Relaxed structures: SrCaNBr

In SrCaNBr, every Ca atom was replaced by Mg, Zn, Cd or Ba. Each began in the structure of SrCaNBr, and the atoms and the lattice relaxed within its symmetry.

SrCaNBr (R-3m), relaxed in r2SCAN (our DFT code):
{"group": "R-3m", "cell": {"a": 3.813, "c": 42.652}, "sites": [["Br", "3a", 0, 0, 0], ["Br", "3b", 0, 0, 0.5], ["Ca", "6c", 0, 0, 0.3846], ["N", "6c", 0, 0, 0.2541], ["Sr", "6c", 0, 0, 0.1111]]}

SrMgNBr (R-3m), relaxed in PBEsol (our DFT code):
{"group": "R-3m", "cell": {"a": 3.612, "c": 40.622}, "sites": [["Br", "3a", 0, 0, 0], ["Br", "3b", 0, 0, 0.5], ["Mg", "6c", 0, 0, 0.3837], ["N", "6c", 0, 0, 0.2592], ["Sr", "6c", 0, 0, 0.1077]]}

SrMgNBr (R-3m), relaxed in LDA (SIESTA):
{"group": "R-3m", "cell": {"a": 3.581, "c": 40.347}, "sites": [["Br", "3a", 0, 0, 0], ["Br", "3b", 0, 0, 0.5], ["Mg", "6c", 0, 0, 0.3836], ["N", "6c", 0, 0, 0.2594], ["Sr", "6c", 0, 0, 0.1079]]}

SrZnNBr (R-3m), unstable to distortion according to a learned potential, relaxed in PBEsol (our DFT code):
{"group": "R-3m", "cell": {"a": 3.593, "c": 39.222}, "sites": [["Br", "3a", 0, 0, 0], ["Br", "3b", 0, 0, 0.5], ["N", "6c", 0, 0, 0.2615], ["Sr", "6c", 0, 0, 0.1056], ["Zn", "6c", 0, 0, 0.3832]]}

SrZnNBr (R-3m), unstable to distortion according to a learned potential, relaxed in LDA (SIESTA):
{"group": "R-3m", "cell": {"a": 3.55, "c": 38.84}, "sites": [["Br", "3a", 0, 0, 0], ["Br", "3b", 0, 0, 0.5], ["N", "6c", 0, 0, 0.2622], ["Sr", "6c", 0, 0, 0.1055], ["Zn", "6c", 0, 0, 0.3827]]}

SrCdNBr (R-3m), relaxed in PBEsol (our DFT code):
{"group": "R-3m", "cell": {"a": 3.751, "c": 40.325}, "sites": [["Br", "3a", 0, 0, 0], ["Br", "3b", 0, 0, 0.5], ["Cd", "6c", 0, 0, 0.3849], ["N", "6c", 0, 0, 0.2556], ["Sr", "6c", 0, 0, 0.1085]]}

SrCdNBr (R-3m), relaxed in LDA (SIESTA):
{"group": "R-3m", "cell": {"a": 3.707, "c": 39.963}, "sites": [["Br", "3a", 0, 0, 0], ["Br", "3b", 0, 0, 0.5], ["Cd", "6c", 0, 0, 0.3845], ["N", "6c", 0, 0, 0.2561], ["Sr", "6c", 0, 0, 0.1085]]}

SrBaNBr (R-3m), relaxed in PBEsol (our DFT code):
{"group": "R-3m", "cell": {"a": 3.974, "c": 45.388}, "sites": [["Ba", "6c", 0, 0, 0.3884], ["Br", "3a", 0, 0, 0], ["Br", "3b", 0, 0, 0.5], ["N", "6c", 0, 0, 0.2456], ["Sr", "6c", 0, 0, 0.1165]]}

SrBaNBr (R-3m), relaxed in LDA (SIESTA):
{"group": "R-3m", "cell": {"a": 3.928, "c": 45.095}, "sites": [["Ba", "6c", 0, 0, 0.3883], ["Br", "3a", 0, 0, 0], ["Br", "3b", 0, 0, 0.5], ["N", "6c", 0, 0, 0.2453], ["Sr", "6c", 0, 0, 0.1168]]}
